Relaxed structures from a DFT study of one Pd atom on free-standing monolayer h-BN with a divacancy

They can include metastable forms and reference structures, such as a clean host or a free molecule. Learned potentials proposed many of the starting structures, and made any amorphous part.

A slab (35 B, 35 N and 1 Pd atoms), relaxed in r2SCAN+rVV10:
71
Lattice="14.9964 0 0 -7.4982 12.9873 0 0 0 14" pbc="T T F"
B 4.386 4.695 6.442
N 1.87 6.149 6.428
N 4.374 6.132 6.402
B 5.624 6.84 6.442
B 3.12 6.856 6.408
N 3.107 8.292 6.428
B 5.639 2.528 6.544
N 3.136 3.989 6.477
N 5.634 3.967 6.479
B 1.883 4.714 6.485
B 6.887 4.681 6.499
N -0.634 6.148 6.538
N 6.879 6.123 6.479
B 8.128 6.838 6.544
B 0.614 6.865 6.477
N 0.607 8.307 6.486
N 5.611 8.276 6.476
B 1.859 9.021 6.477
B 4.357 8.998 6.485
N 1.855 10.461 6.538
B 6.872 0.362 6.609
N 4.384 1.814 6.592
N 6.883 1.803 6.581
B 8.141 2.518 6.598
B 3.151 2.558 6.581
N 0.638 4.012 6.583
N 8.136 3.96 6.562
B -0.626 4.706 6.605
B 9.388 4.676 6.598
N -3.127 6.135 6.611
N 9.378 6.123 6.581
B -1.885 6.865 6.578
B 10.62 6.853 6.609
N -4.389 8.304 6.64
N -1.894 8.311 6.585
N 8.118 8.282 6.591
B -3.144 9.03 6.642
B -0.643 9.028 6.552
B 6.858 8.978 6.581
N 4.342 10.427 6.583
N -0.648 10.471 6.585
B -1.895 11.193 6.643
B 0.61 11.186 6.578
B 3.109 11.175 6.606
N -1.889 12.635 6.641
N 0.621 12.626 6.612
B 4.366 0.377 6.673
B 9.382 0.353 6.655
N 9.389 1.796 6.662
N 1.904 1.857 6.717
B 10.651 2.508 6.711
N -1.863 3.97 6.694
N 10.637 3.956 6.662
B 11.883 4.684 6.655
B 9.354 9.016 6.672
N 6.841 10.408 6.717
N -3.156 10.479 6.689
N 3.127 12.614 6.695
B 11.9 0.335 6.843
N 11.9 1.786 6.821
B 13.157 2.512 6.842
B 0.645 2.588 6.763
N -5.66 10.474 6.795
B 5.578 11.133 6.764
B -4.404 11.2 6.778
N -4.404 12.651 6.796
B 1.901 0.449 6.918
B 8.059 11.114 6.918
N -0.561 1.906 7.015
N 5.566 12.518 7.018
Pd 14.975 0.011 7.598

A slab (35 B and 35 N atoms), relaxed in r2SCAN+rVV10:
70
Lattice="14.9964 0 0 -7.4982 12.9873 0 0 0 14" pbc="T T F"
B 1.806 0.135 7.007
B 4.372 0.333 7.003
B 6.867 0.357 6.995
B 9.352 0.377 6.987
B 11.83 0.424 6.993
N 1.807 1.63 7.008
N 4.346 1.771 7.004
N 6.845 1.803 6.993
N 9.33 1.821 6.978
N 11.798 1.846 6.973
N -0.712 1.88 7.025
B 0.595 2.414 7.012
B 3.066 2.432 7.008
B 5.592 2.516 7
B 8.086 2.539 6.986
B 13.045 2.529 6.993
B 10.564 2.558 6.974
N 0.606 3.9 7.01
N 3.093 3.903 7.011
N -1.902 3.977 6.992
N 5.599 3.963 7.003
N 8.093 3.985 6.988
N 10.586 3.996 6.978
B 1.857 4.64 7.012
B -0.63 4.656 7.003
B 4.345 4.668 7.01
B 6.847 4.705 6.999
B 9.342 4.715 6.986
B 11.848 4.699 6.987
N -3.127 6.137 6.993
N -0.613 6.106 7.004
N 1.881 6.101 7.013
N 4.376 6.131 7.012
N 6.865 6.156 7.003
N 9.359 6.157 6.993
B -1.86 6.834 7
B 0.638 6.832 7.009
B 3.131 6.85 7.013
B 5.628 6.889 7.009
B 8.115 6.885 7
B 10.622 6.861 6.995
N -4.357 8.3 7
N -1.846 8.276 7.003
N 0.652 8.281 7.009
N 3.154 8.307 7.013
N 8.137 8.337 7.003
N 5.665 8.356 7.011
B -3.092 8.995 7.002
B -0.596 9.002 7.005
B 1.9 9.018 7.009
B 9.396 9.033 7.002
B 4.408 9.058 7.012
B 6.925 9.115 7.007
N -3.074 10.432 7.003
N -0.593 10.447 7.003
N -5.573 10.473 7.004
N 1.903 10.465 7.004
N 4.423 10.511 7.01
N 6.99 10.606 7.008
B -4.307 11.144 7.004
B -1.838 11.167 7.002
B 0.649 11.18 7
B 3.15 11.204 7.003
B 5.705 11.264 7.012
B 8.284 11.355 7.006
N -4.359 12.576 7.004
N -1.869 12.609 7.001
N 0.62 12.626 6.993
N 3.103 12.645 6.992
N 5.514 12.663 7.027
